Relaxed structures: Pm-3m SrTiO3(110) on P42/m PdS(110)

3 cells of SrTiO3(110) on 1 of PdS(110), with [1-11] along [001]; the film is strained by −2.1% and −4.6% in the plane and +2.2% along its normal. The learned potential PET-MAD placed the film on the substrate, for up to three pairs of terminations. DFT then relaxed up to 6 Å on each side of the interface, with the rest of the substrate held and the rest of the film rigid, and the same atoms of each slab alone.

The interface (63 O, 40 Pd, 40 S, 21 Sr and 21 Ti atoms), relaxed in r2SCAN+rVV10:
185
Lattice="6.6154 0 0 0 9.1186 0 0 0 57.6" pbc="T T F"
S 1.57 5.088 7.266
S 5.042 5.089 7.268
Pd 6.613 3.591 8.311
Pd 0 6.391 8.29
Pd 3.306 5.82 8.639
S 1.782 2.259 8.9
S 4.829 2.256 8.899
Pd 1.551 0.109 9.616
Pd 5.061 0.109 9.617
S 1.702 6.943 10.003
S 4.913 6.941 10
Pd 3.307 3.315 10.354
Pd 6.615 5.561 10.887
Pd 6.615 2.309 11.78
S 1.547 4.033 11.771
S 5.066 4.033 11.769
Pd 3.308 6.835 11.776
S 1.503 0.569 11.851
S 5.111 0.567 11.851
Pd 0 8.156 12.819
Pd 3.308 1.248 13.104
S 1.793 6.844 13.546
S 4.823 6.844 13.546
Pd 1.654 4.559 14.067
Pd 4.962 4.559 14.067
S 1.793 2.275 14.588
S 4.823 2.275 14.588
Pd 3.308 7.87 15.029
Pd 0 0.963 15.315
Pd 3.308 2.28 16.346
Pd 0 6.839 16.346
S 1.515 8.598 16.342
S 5.1 8.598 16.342
S 1.515 5.08 16.351
S 5.1 5.08 16.351
Pd 0 3.597 17.378
Pd 3.308 5.808 17.664
S 1.793 2.284 18.105
S 4.823 2.284 18.105
Pd 1.654 0 18.626
Pd 4.962 0 18.626
S 1.793 6.834 19.147
S 4.823 6.834 19.147
Pd 3.308 3.311 19.589
Pd 0 5.522 19.875
S 1.515 0.521 20.911
S 5.1 0.521 20.911
Pd 0 2.28 20.906
S 1.515 4.038 20.901
S 5.1 4.038 20.901
Pd 3.308 6.839 20.906
Pd 0 8.156 21.937
Pd 3.308 1.248 22.223
S 1.793 6.844 22.665
S 4.823 6.844 22.665
Pd 1.654 4.559 23.186
Pd 4.962 4.559 23.186
S 1.793 2.275 23.706
S 4.823 2.275 23.706
Pd 3.308 7.87 24.148
Pd 0.002 0.942 24.375
S 1.508 8.589 25.392
S 5.114 8.581 25.38
Pd 3.318 2.278 25.494
S 1.533 5.077 25.481
S 5.08 5.072 25.489
Pd 6.614 6.822 25.477
Pd 0.011 3.606 26.497
Pd 3.298 5.811 26.823
S 4.912 2.215 27.228
S 1.752 2.263 27.252
Pd 1.583 9.105 27.638
Pd 5.037 9.073 27.61
S 1.727 6.901 28.261
S 4.826 6.888 28.272
Pd 3.369 3.314 28.589
Pd 0.007 5.5 29.046
S 1.701 4.167 29.843
Pd 3.266 7.402 29.848
S 5.026 4.033 30.073
O 2.383 5.045 31.076
O 0.39 1.816 31.258
O 4.71 7.911 31.277
O 2.074 7.604 31.824
O 4.345 1.383 32.087
Ti 5.787 2.721 32.059
Sr 2.34 2.817 32.378
O 0.157 4.409 32.423
Sr 4.584 5.768 32.386
Ti 3.531 8.837 32.353
Sr 0.06 8.906 32.375
Ti 1.292 5.894 32.457
O 2.22 0.557 33.638
O 0.071 6.745 33.624
O 4.412 3.62 33.685
O 6.563 2.084 33.819
O 2.387 5.408 33.764
O 4.39 8.216 33.845
O 2.224 2.925 35.025
Ti 1.171 1.35 35.093
Sr 4.505 1.355 35.149
Sr 0.094 4.338 35.144
Ti 3.477 4.336 35.146
O 4.576 5.872 35.144
Ti 5.624 7.409 35.213
O 0.087 8.927 35.169
Sr 2.318 7.452 35.29
O 2.348 0.602 36.515
O 4.502 3.584 36.529
O 0.13 6.649 36.529
O 0.122 2.092 36.584
O 2.324 5.14 36.559
O 4.532 8.138 36.591
O 4.521 1.336 37.978
Sr 2.316 2.855 37.978
Ti 5.624 2.855 37.978
O 0.111 4.375 37.978
Ti 1.214 5.895 37.978
Sr 4.521 5.895 37.978
O 2.316 7.415 37.978
Sr 0.111 8.934 37.978
Ti 3.419 8.934 37.978
O 2.316 0.576 39.389
O 0.111 2.095 39.389
O 4.521 3.615 39.389
O 2.316 5.135 39.389
O 0.111 6.655 39.389
O 4.521 8.175 39.389
Ti 1.214 1.336 40.799
Sr 4.521 1.336 40.799
O 2.316 2.855 40.799
Sr 0.111 4.375 40.799
Ti 3.419 4.375 40.799
O 4.521 5.895 40.799
Sr 2.316 7.415 40.799
Ti 5.624 7.415 40.799
O 0.111 8.934 40.799
O 2.316 0.576 42.21
O 0.111 2.095 42.21
O 4.521 3.615 42.21
O 2.316 5.135 42.21
O 0.111 6.655 42.21
O 4.521 8.175 42.21
O 4.521 1.336 43.621
Sr 2.316 2.855 43.621
Ti 5.624 2.855 43.621
O 0.111 4.375 43.621
Ti 1.214 5.895 43.621
Sr 4.521 5.895 43.621
O 2.316 7.415 43.621
Sr 0.111 8.934 43.621
Ti 3.419 8.934 43.621
O 2.316 0.576 45.031
O 0.111 2.095 45.031
O 4.521 3.615 45.031
O 2.316 5.135 45.031
O 0.111 6.655 45.031
O 4.521 8.175 45.031
Sr 4.551 1.326 46.4
Sr 0.141 4.365 46.4
Sr 2.346 7.405 46.4
Ti 1.269 1.299 46.455
O 2.29 2.873 46.453
Ti 3.475 4.339 46.455
O 4.495 5.912 46.453
Ti 5.68 7.378 46.455
O 0.085 8.952 46.453
O 0.021 2.169 47.776
O 2.226 5.208 47.776
O 4.431 8.248 47.776
O 2.248 0.598 47.899
O 4.454 3.638 47.899
O 0.043 6.677 47.899
Sr 2.38 2.793 49.189
Sr 4.585 5.832 49.189
Sr 0.175 8.872 49.189
Ti 5.859 2.706 49.344
Ti 1.449 5.746 49.344
Ti 3.654 8.785 49.344
O 4.371 1.449 49.559
O 6.576 4.489 49.559
O 2.166 7.529 49.559
O 0.398 1.88 50.352
O 2.603 4.92 50.352
O 4.809 7.959 50.352

The strained slab of Pm-3m SrTiO3(110) alone (63 O, 21 Sr and 21 Ti atoms), relaxed in r2SCAN+rVV10:
105
Lattice="6.6154 0 0 0 9.1186 0 0 0 33.6" pbc="T T F"
O 0.381 1.905 7.258
O 2.585 4.945 7.258
O 4.791 7.985 7.258
O 4.353 1.473 8.048
O 6.556 4.512 8.046
O 2.147 7.551 8.05
Ti 5.838 2.731 8.258
Ti 1.426 5.77 8.259
Ti 3.632 8.81 8.259
Sr 2.36 2.818 8.404
Sr 4.564 5.857 8.404
Sr 0.154 8.897 8.405
O 2.235 0.623 9.69
O 4.441 3.662 9.691
O 0.029 6.701 9.69
O 0.004 2.195 9.832
O 2.207 5.231 9.832
O 4.414 8.273 9.832
Ti 1.261 1.318 11.14
O 2.271 2.9 11.14
Ti 3.466 4.358 11.14
O 4.474 5.941 11.138
Ti 5.671 7.397 11.14
O 0.065 8.98 11.137
Sr 4.539 1.346 11.192
Sr 0.128 4.385 11.193
Sr 2.333 7.425 11.191
O 2.322 0.589 12.54
O 4.528 3.63 12.54
O 0.117 6.668 12.54
O 0.116 2.102 12.597
O 2.322 5.142 12.597
O 4.527 8.181 12.597
O 4.531 1.345 13.975
Sr 2.326 2.865 13.975
Ti 5.634 2.865 13.975
O 0.121 4.385 13.975
Ti 1.223 5.905 13.975
Sr 4.531 5.905 13.975
O 2.326 7.425 13.975
Sr 0.121 8.944 13.975
Ti 3.429 8.944 13.975
O 2.326 0.586 15.385
O 0.121 2.105 15.385
O 4.531 3.625 15.385
O 2.326 5.145 15.385
O 0.121 6.665 15.385
O 4.531 8.184 15.385
Ti 1.223 1.345 16.796
Sr 4.531 1.345 16.796
O 2.326 2.865 16.796
Sr 0.121 4.385 16.796
Ti 3.429 4.385 16.796
O 4.531 5.905 16.796
Sr 2.326 7.425 16.796
Ti 5.634 7.425 16.796
O 0.121 8.944 16.796
O 2.326 0.586 18.206
O 0.121 2.105 18.206
O 4.531 3.625 18.206
O 2.326 5.145 18.206
O 0.121 6.665 18.206
O 4.531 8.184 18.206
O 4.531 1.345 19.617
Sr 2.326 2.865 19.617
Ti 5.634 2.865 19.617
O 0.121 4.385 19.617
Ti 1.223 5.905 19.617
Sr 4.531 5.905 19.617
O 2.326 7.425 19.617
Sr 0.121 8.944 19.617
Ti 3.429 8.944 19.617
O 2.326 0.586 21.028
O 0.121 2.105 21.028
O 4.531 3.625 21.028
O 2.326 5.145 21.028
O 0.121 6.665 21.028
O 4.531 8.184 21.028
Sr 4.561 1.335 22.396
O 2.3 2.883 22.449
Sr 0.151 4.375 22.396
O 4.505 5.922 22.449
Sr 2.356 7.414 22.396
O 0.095 8.962 22.449
Ti 1.279 1.309 22.452
Ti 3.484 4.348 22.452
Ti 5.689 7.388 22.452
O 0.03 2.179 23.772
O 2.235 5.218 23.772
O 4.441 8.258 23.772
O 2.258 0.608 23.895
O 4.463 3.648 23.895
O 0.053 6.687 23.895
Sr 2.389 2.803 25.186
Sr 4.595 5.842 25.186
Sr 0.184 8.882 25.186
Ti 5.869 2.716 25.34
Ti 1.458 5.755 25.34
Ti 3.664 8.795 25.34
O 4.38 1.459 25.556
O 6.586 4.499 25.556
O 2.175 7.538 25.556
O 0.408 1.89 26.349
O 2.613 4.929 26.349
O 4.818 7.969 26.349
